Relaxed point defects in Cu2ZnGeTe3S (Cm)

Each is one defect in a periodic cell, named by the atoms that it adds and removes. Nearby atoms may have rearranged, and its site needn't be the most stable one. Unless it was free, the lattice is the bulk crystal's, which may come from another functional.

Sn in place of one Cu atom (Cu11Ge6S6SnTe18Zn6, charge +3), relaxed in r2SCAN+rVV10:
48
Lattice="4.0355 -8.263 -5.7818 4.1492 -8.263 5.7747 -8.1847 -8.263 0.0071" pbc="T T T"
S -0.021 -12.393 -4.477
S 4.069 -8.352 -4.413
Zn -2.085 -16.535 -3.063
Zn 1.913 -12.396 -3.12
Ge -1.777 -12.411 -2.994
Ge 2.068 -8.264 -3.006
Te 5.857 -14.462 -1.65
Te -2.072 -18.597 -1.463
Te 2.086 -18.584 -1.493
Te -2.034 -14.477 -1.466
Te 2.033 -14.455 -1.503
Te -6.103 -10.34 -1.48
Te -2.04 -10.331 -1.478
Te 2.032 -10.343 -1.488
Te -2.029 -6.213 -1.508
Te 2.03 -6.192 -1.458
Sn 0.021 -22.871 -0.132
Cu 0.008 -18.334 -0.079
Cu 4.107 -18.824 0.009
Cu 0.007 -14.71 0.018
Cu -4.1 -14.244 -0.013
Cu -4.068 -10.577 0.015
Cu 4.053 -10.554 0.007
Cu -0.014 -10.119 0.018
Cu -0.023 -6.411 0.021
Cu 0.013 -1.835 -0.048
Cu 3.992 -14.269 0.097
Cu -3.981 -6.008 0.11
Te -4.026 -16.529 1.135
Te 0.088 -12.413 1.146
Te 0.068 -4.116 1.134
Te 4.143 -16.561 1.171
Te -3.979 -8.311 1.186
S 0.005 -16.557 1.296
S -4.085 -12.42 1.293
S 4.041 -12.385 1.305
S -0.016 -8.264 1.286
Te 0.067 -20.496 1.357
Ge -1.869 -16.634 2.624
Ge -5.953 -12.297 2.632
Zn -2.144 -12.259 2.575
Zn 1.935 -8.401 2.572
Zn 1.926 -16.549 2.671
Ge 2.204 -12.398 2.712
Zn 5.868 -12.419 2.732
Ge -1.836 -8.263 2.716
Te -1.681 -14.425 4.141
Te 2.1 -10.338 4.289

Sn in place of one Cu atom (Cu11Ge6S6SnTe18Zn6, charge +1), loosely relaxed in r2SCAN+rVV10:
48
Lattice="4.0355 -8.263 -5.7818 4.1492 -8.263 5.7747 -8.1847 -8.263 0.0071" pbc="T T T"
S -0.054 -12.357 -4.424
S 4.085 -8.489 -4.258
Ge -1.958 -12.381 -3.09
Zn 1.879 -12.348 -3.073
Zn -2.121 -16.452 -2.986
Ge 2.185 -8.278 -2.981
Te -6.064 -10.352 -1.567
Te 2.051 -18.558 -1.493
Te 2.029 -14.435 -1.483
Te 5.942 -14.225 -1.546
Te -2.061 -10.298 -1.527
Te -2.017 -6.189 -1.507
Te 2.061 -6.165 -1.488
Te -2.047 -18.51 -1.396
Te -2.062 -14.384 -1.431
Te 2.034 -10.318 -1.413
Cu 4.06 -18.793 0.043
Cu -0.003 -14.711 0.002
Cu -4.088 -10.483 0.003
Cu -0.054 -10.132 -0.004
Cu 0.01 -6.457 -0.019
Cu 0.01 -1.988 -0.041
Cu 0.017 -18.537 0.066
Cu -4.126 -14.209 0.055
Cu 3.974 -14.202 0.122
Cu 4.071 -10.451 0.089
Cu -4.012 -5.931 0.074
Te 0.139 -20.886 1.056
Te 0.083 -12.417 1.13
S 0.12 -16.597 1.219
Te 4.241 -16.506 1.179
Te -4.039 -8.227 1.2
Te 0.025 -4.192 1.155
Te -4.003 -16.447 1.29
S -4.122 -12.323 1.299
S 4.092 -12.333 1.34
S -0.06 -8.288 1.279
Zn 6.137 -12.441 2.547
Ge -1.667 -16.504 2.624
Zn 2.013 -16.512 2.637
Zn -2.149 -12.239 2.564
Ge 2.222 -12.39 2.688
Ge -5.994 -12.193 2.656
Ge -1.886 -8.231 2.722
Zn 1.769 -8.189 2.698
Te -1.748 -14.326 4.151
Te 2.04 -10.335 4.276
Sn -4.054 -15.969 4.741

Sn in place of one Cu atom (Cu11Ge6S6SnTe18Zn6, charge +2, atomic moments summing to 0.7 μB), loosely relaxed in r2SCAN+rVV10:
48
Lattice="4.0355 -8.263 -5.7818 4.1492 -8.263 5.7747 -8.1847 -8.263 0.0071" pbc="T T T"
S -0.036 -12.403 -4.476
S 4.009 -8.547 -4.233
Zn 1.898 -12.4 -3.106
Zn -2.133 -16.569 -3.006
Ge -1.838 -12.401 -3.03
Ge 2.078 -8.336 -2.953
Te 5.956 -14.424 -1.652
Te 2.081 -18.573 -1.522
Te -2.05 -14.458 -1.475
Te 2.046 -14.459 -1.477
Te -6.148 -10.292 -1.482
Te -2.059 -10.319 -1.494
Te -1.99 -6.205 -1.49
Te 2.046 -6.206 -1.475
Te -2.054 -18.631 -1.424
Te 1.999 -10.386 -1.417
Sn 0.127 -23.01 -0.092
Cu 0.034 -18.295 -0.08
Cu 4.096 -18.831 0.008
Cu -0.005 -14.7 -0.01
Cu -4.103 -14.252 -0.004
Cu 4.061 -10.571 0.025
Cu -4.1 -10.539 -0.012
Cu -0.059 -10.105 0.023
Cu 0.017 -6.42 0.032
Cu -0.034 -1.867 -0.046
Cu 4.052 -14.269 0.082
Cu -4.003 -6.003 0.071
Te -4.017 -16.535 1.141
Te 0.093 -12.405 1.122
Te 0.05 -4.135 1.14
Te 4.175 -16.564 1.174
Te -4.034 -8.29 1.194
Te 0.067 -20.501 1.272
S 0.023 -16.528 1.291
S -4.115 -12.392 1.253
S 4.069 -12.402 1.324
S -0.03 -8.269 1.293
Zn -2.164 -12.214 2.506
Ge -1.848 -16.565 2.631
Ge -5.964 -12.298 2.628
Zn 1.931 -8.339 2.584
Zn 1.955 -16.521 2.655
Ge 2.211 -12.401 2.708
Zn 5.948 -12.41 2.716
Ge -1.859 -8.238 2.711
Te -1.666 -14.332 4.038
Te 2.079 -10.324 4.266

Sn in place of one Cu atom (Cu11Ge6S6SnTe18Zn6, charge +3), loosely relaxed in HSE06:
48
Lattice="4.0355 -8.263 -5.7818 4.1492 -8.263 5.7747 -8.1847 -8.263 0.0071" pbc="T T T"
S -0.048 -12.399 -4.439
S 4.038 -8.292 -4.415
Zn -2.055 -16.527 -3.072
Zn 1.934 -12.38 -3.123
Ge -1.792 -12.424 -2.994
Ge 2.052 -8.246 -3.013
Te 5.91 -14.447 -1.648
Te -2.085 -18.615 -1.495
Te 2.081 -18.564 -1.493
Te -2.022 -14.462 -1.479
Te 2.052 -14.467 -1.534
Te -2.034 -10.355 -1.513
Te -6.098 -10.325 -1.491
Te 2.039 -10.309 -1.518
Te -2.039 -6.199 -1.526
Te 2.029 -6.211 -1.468
Sn 0.013 -22.835 -0.129
Cu -0.014 -18.342 -0.086
Cu 4.112 -18.832 0.011
Cu 0.034 -14.721 0.01
Cu -4.1 -14.238 -0.016
Cu -4.049 -10.59 0.01
Cu 4.05 -10.555 0.007
Cu -0.018 -10.117 0.01
Cu -0.026 -6.417 0.02
Cu 0.006 -1.82 -0.049
Cu 4.002 -14.261 0.089
Cu -3.99 -6.008 0.11
Te -4.003 -16.529 1.146
Te 0.098 -12.42 1.149
Te 0.105 -4.111 1.138
Te 4.17 -16.556 1.167
Te -3.946 -8.318 1.186
S -0.027 -16.566 1.331
S -4.106 -12.425 1.338
S 4.008 -12.385 1.334
S -0.041 -8.268 1.324
Te 0.08 -20.521 1.363
Ge -1.885 -16.639 2.635
Ge -5.958 -12.306 2.642
Zn -2.123 -12.244 2.583
Zn 1.941 -8.423 2.571
Zn 1.95 -16.541 2.659
Ge 2.179 -12.407 2.711
Ge -1.848 -8.27 2.725
Zn 5.846 -12.421 2.75
Te -1.726 -14.458 4.145
Te 2.099 -10.37 4.271

Sn in place of one Cu atom (Cu11Ge6S6SnTe18Zn6, charge +2, atomic moments summing to 0.7 μB), relaxed in HSE06:
48
Lattice="4.0355 -8.263 -5.7818 4.1492 -8.263 5.7747 -8.1847 -8.263 0.0071" pbc="T T T"
S -0.065 -12.404 -4.437
S 3.99 -8.509 -4.219
Zn 1.912 -12.381 -3.102
Zn -2.102 -16.553 -3.012
Ge -1.849 -12.408 -3.025
Ge 2.064 -8.337 -2.954
Te 5.957 -14.417 -1.669
Te 2.091 -18.554 -1.535
Te 2.065 -14.463 -1.51
Te -2.038 -14.44 -1.481
Te -6.138 -10.272 -1.503
Te -2.061 -10.336 -1.527
Te -2.004 -6.189 -1.508
Te 2.042 -6.227 -1.498
Te -2.061 -18.638 -1.447
Te 1.99 -10.368 -1.423
Sn 0.136 -23.014 -0.103
Cu 0.035 -18.304 -0.086
Cu 4.104 -18.834 0.011
Cu 0.022 -14.714 -0.012
Cu -4.114 -14.241 -0.007
Cu 4.059 -10.573 0.025
Cu -4.09 -10.54 -0.017
Cu -0.078 -10.11 0.029
Cu 0.018 -6.424 0.023
Cu -0.037 -1.862 -0.042
Cu 4.045 -14.267 0.08
Cu -4.012 -6 0.07
Te -3.993 -16.53 1.143
Te 0.118 -12.422 1.132
Te 4.199 -16.564 1.18
Te -3.996 -8.29 1.197
Te 0.078 -4.136 1.152
Te 0.088 -20.519 1.293
S -0.004 -16.543 1.325
S -4.146 -12.387 1.294
S -0.056 -8.267 1.327
S 4.034 -12.402 1.357
Zn -2.148 -12.202 2.503
Ge -1.866 -16.571 2.628
Ge -5.98 -12.293 2.636
Zn 1.94 -8.358 2.581
Zn 1.972 -16.514 2.652
Ge 2.191 -12.406 2.714
Zn 5.931 -12.406 2.728
Ge -1.871 -8.236 2.714
Te -1.659 -14.36 4.006
Te 2.082 -10.348 4.253

Sn in place of one Cu atom (Cu11Ge6S6SnTe18Zn6, charge +1), relaxed in HSE06:
48
Lattice="4.0355 -8.263 -5.7818 4.1492 -8.263 5.7747 -8.1847 -8.263 0.0071" pbc="T T T"
S -0.08 -12.358 -4.39
S 4.057 -8.458 -4.244
Ge -1.974 -12.383 -3.093
Zn 1.887 -12.334 -3.065
Zn -2.115 -16.437 -2.987
Ge 2.172 -8.276 -2.976
Te 5.94 -14.208 -1.575
Te -6.067 -10.32 -1.585
Te -2.067 -10.316 -1.553
Te 2.051 -18.544 -1.506
Te 2.046 -14.449 -1.511
Te -2.021 -6.169 -1.533
Te 2.064 -6.175 -1.508
Te -2.05 -18.53 -1.432
Te -2.055 -14.356 -1.439
Te 2.032 -10.299 -1.419
Cu 4.073 -18.803 0.034
Cu 0.017 -14.722 -0.007
Cu -4.084 -10.482 0
Cu -0.072 -10.134 0
Cu 0.014 -6.455 -0.025
Cu 0.01 -2 -0.029
Cu 0.006 -18.554 0.061
Cu -4.135 -14.215 0.061
Cu 3.978 -14.205 0.122
Cu 4.082 -10.451 0.084
Cu -4.01 -5.929 0.075
Te 0.163 -20.913 1.05
Te 0.114 -12.43 1.137
S 0.09 -16.607 1.249
Te 4.277 -16.515 1.177
Te -4.015 -8.228 1.211
Te 0.049 -4.195 1.177
Te -3.974 -16.452 1.324
S -4.149 -12.323 1.331
S -0.105 -8.282 1.311
S 4.072 -12.333 1.371
Ge -1.682 -16.507 2.633
Zn 2.034 -16.509 2.629
Zn 6.152 -12.43 2.551
Ge -6.006 -12.189 2.649
Zn -2.135 -12.234 2.562
Ge 2.213 -12.382 2.692
Ge -1.909 -8.234 2.729
Zn 1.756 -8.2 2.699
Te -1.744 -14.351 4.126
Te 2.061 -10.34 4.26
Sn -4.059 -15.957 4.753
